Relaxed crystal structures

Ti5Ni4In (P4/m), relaxed in r2SCAN:
{"group": "P4/m", "cell": {"a": 6.937, "c": 3.019}, "sites": [["Ti", "1a", 0, 0, 0], ["Ti", "4k", 0.1675, 0.337, 0.5], ["Ni", "4j", 0.1192, 0.6354, 0], ["In", "1c", 0.5, 0.5, 0]]}

Ti2Ni2InSb (P-4m2), relaxed in r2SCAN:
{"group": "P-4m2", "cell": {"a": 4.175, "c": 5.905}, "sites": [["In", "1a", 0, 0, 0], ["Sb", "1c", 0.5, 0.5, 0.5], ["Ti", "1b", 0.5, 0.5, 0], ["Ti", "1d", 0, 0, 0.5], ["Ni", "2g", 0, 0.5, 0.2608]]}

LiNiCdIn (F-43m), relaxed in r2SCAN:
{"group": "F-43m", "cell": {"a": 6.319}, "sites": [["In", "4a", 0, 0, 0], ["Cd", "4b", 0.5, 0.5, 0.5], ["Ni", "4c", 0.25, 0.25, 0.25], ["Li", "4d", 0.75, 0.75, 0.75]]}

Ni2CdIn (Fm-3m), relaxed in r2SCAN:
{"group": "Fm-3m", "cell": {"a": 6.194}, "sites": [["In", "4a", 0, 0, 0], ["Cd", "4b", 0.5, 0.5, 0.5], ["Ni", "8c", 0.25, 0.25, 0.25]]}

LiNiInSn (F-43m), relaxed in r2SCAN:
{"group": "F-43m", "cell": {"a": 6.423}, "sites": [["In", "4a", 0, 0, 0], ["Sn", "4b", 0.5, 0.5, 0.5], ["Ni", "4c", 0.25, 0.25, 0.25], ["Li", "4d", 0.75, 0.75, 0.75]]}
